Relaxed surfaces of Sc2BC2 (I4/mmm)

Miller indices refer to the conventional cell with roughly a = 3.3 Å, c = 10.7 Å. A slab's termination, or an adsorbate's site, needn't be the most stable one. Unless it was free, the lattice is the bulk crystal's, which may come from another functional.

A (001) slab (2 B, 4 C and 4 Sc atoms), relaxed in r2SCAN:
10
Lattice="3.3336 0 0 0 3.3336 0 0 0 23.4747" pbc="T T F"
Sc 0 0 7.484
C 1.667 1.667 7.569
B 1.667 1.667 9.062
C 1.667 1.667 10.542
Sc 0 0 10.692
Sc 1.667 1.667 12.782
C 0 0 12.933
B 0 0 14.413
C 0 0 15.905
Sc 1.667 1.667 15.99

A (001) slab with H added as an adsorbate (8 B, 16 C, 1 H and 16 Sc atoms), relaxed in r2SCAN with the first 20 atoms held:
41
Lattice="6.6673 0 0 0 6.6673 0 0 0 23.4747" pbc="T T F"
Sc 0 0 6.234
Sc 3.334 0 6.234
Sc 0 3.334 6.234
Sc 3.334 3.334 6.234
C 1.667 1.667 6.319
C 5 1.667 6.319
C 1.667 5 6.319
C 5 5 6.319
B 1.667 1.667 7.812
B 5 1.667 7.812
B 1.667 5 7.812
B 5 5 7.812
C 1.667 1.667 9.292
C 5 1.667 9.292
C 1.667 5 9.292
C 5 5 9.292
Sc 0 0 9.442
Sc 3.334 0 9.442
Sc 0 3.334 9.442
Sc 3.334 3.334 9.442
Sc 1.667 1.664 11.542
Sc 4.999 1.666 11.542
Sc 1.667 5.003 11.542
Sc 4.999 5.001 11.542
C 0.003 0 11.69
C 3.34 0 11.67
C 3.339 3.334 11.666
C 6.662 3.334 11.665
B 3.313 3.334 13.144
B 6.657 3.334 13.147
B 0.084 0 13.164
B 3.297 0 13.154
C 6.629 3.334 14.647
C 3.289 0 14.657
C 6.549 0 14.684
Sc 1.684 1.731 14.66
Sc 4.94 1.688 14.722
C 3.3 3.334 14.651
Sc 1.684 4.937 14.66
Sc 4.94 4.979 14.722
H 0.674 0 15.475

A (001) slab with H added as an adsorbate (8 B, 16 C, 1 H and 16 Sc atoms), relaxed in r2SCAN with the first 20 atoms held:
41
Lattice="6.6673 0 0 0 6.6673 0 0 0 23.4747" pbc="T T F"
Sc 0 0 6.234
Sc 3.334 0 6.234
Sc 0 3.334 6.234
Sc 3.334 3.334 6.234
C 1.667 1.667 6.319
C 5 1.667 6.319
C 1.667 5 6.319
C 5 5 6.319
B 1.667 1.667 7.812
B 5 1.667 7.812
B 1.667 5 7.812
B 5 5 7.812
C 1.667 1.667 9.292
C 5 1.667 9.292
C 1.667 5 9.292
C 5 5 9.292
Sc 0 0 9.442
Sc 3.334 0 9.442
Sc 0 3.334 9.442
Sc 3.334 3.334 9.442
Sc 1.667 1.667 11.547
Sc 5 1.667 11.531
Sc 1.667 5 11.531
Sc 5 5 11.522
C 0.003 0.003 11.683
C 3.331 0.003 11.683
C 0.003 3.331 11.683
C 3.331 3.331 11.683
B 3.358 3.358 13.155
B 6.643 3.358 13.155
B 3.358 6.643 13.155
B 6.643 6.643 13.155
C 3.341 3.341 14.63
C 6.66 3.341 14.63
C 3.341 6.66 14.63
C 6.66 6.66 14.63
Sc 5 1.667 14.8
Sc 1.667 5 14.8
Sc 5 5 14.788
Sc 1.667 1.667 15.075
H 1.667 1.667 16.93

A (001) slab with H added as an adsorbate (8 B, 16 C, 1 H and 16 Sc atoms), relaxed in r2SCAN with the first 20 atoms held:
41
Lattice="6.6673 0 0 0 6.6673 0 0 0 23.4747" pbc="T T F"
Sc 0 0 6.234
Sc 3.334 0 6.234
Sc 0 3.334 6.234
Sc 3.334 3.334 6.234
C 1.667 1.667 6.319
C 5 1.667 6.319
C 1.667 5 6.319
C 5 5 6.319
B 1.667 1.667 7.812
B 5 1.667 7.812
B 1.667 5 7.812
B 5 5 7.812
C 1.667 1.667 9.292
C 5 1.667 9.292
C 1.667 5 9.292
C 5 5 9.292
Sc 0 0 9.442
Sc 3.334 0 9.442
Sc 0 3.334 9.442
Sc 3.334 3.334 9.442
Sc 1.667 1.676 11.546
Sc 5 1.67 11.523
Sc 1.667 4.992 11.546
Sc 5 4.998 11.523
C 0.004 0 11.647
C 3.329 0 11.647
C 0.01 3.334 11.72
C 3.324 3.334 11.72
B 3.379 0 13.106
B 6.622 0 13.106
B 3.354 3.334 13.201
B 6.647 3.334 13.201
C 3.364 0 14.572
C 6.637 0 14.572
Sc 5 1.685 14.733
C 0.016 3.334 14.683
C 3.317 3.334 14.683
Sc 5 4.982 14.733
Sc 1.667 1.528 15.067
Sc 1.667 5.139 15.067
H 1.667 0 16.527

A (001) slab (8 B, 16 C and 16 Sc atoms), relaxed in r2SCAN with the first 20 atoms held:
40
Lattice="6.6673 0 0 0 6.6673 0 0 0 23.4747" pbc="T T F"
Sc 0 0 6.234
Sc 3.334 0 6.234
Sc 0 3.334 6.234
Sc 3.334 3.334 6.234
C 1.667 1.667 6.319
C 5 1.667 6.319
C 1.667 5 6.319
C 5 5 6.319
B 1.667 1.667 7.812
B 5 1.667 7.812
B 1.667 5 7.812
B 5 5 7.812
C 1.667 1.667 9.292
C 5 1.667 9.292
C 1.667 5 9.292
C 5 5 9.292
Sc 0 0 9.442
Sc 3.334 0 9.442
Sc 0 3.334 9.442
Sc 3.334 3.334 9.442
Sc 1.667 1.667 11.533
Sc 5.001 1.667 11.533
Sc 1.667 5.001 11.533
Sc 5.001 5.001 11.533
C 0.001 0 11.684
C 3.335 0 11.684
C 0.002 3.334 11.684
C 3.335 3.334 11.685
B 0.005 0 13.164
B 3.34 0 13.164
B 0.005 3.334 13.164
B 3.339 3.334 13.165
C 0.011 0 14.657
C 3.344 0 14.658
Sc 1.678 1.666 14.74
Sc 5.012 1.667 14.74
C 0.011 3.334 14.657
C 3.345 3.334 14.658
Sc 1.678 5.001 14.74
Sc 5.012 5 14.74
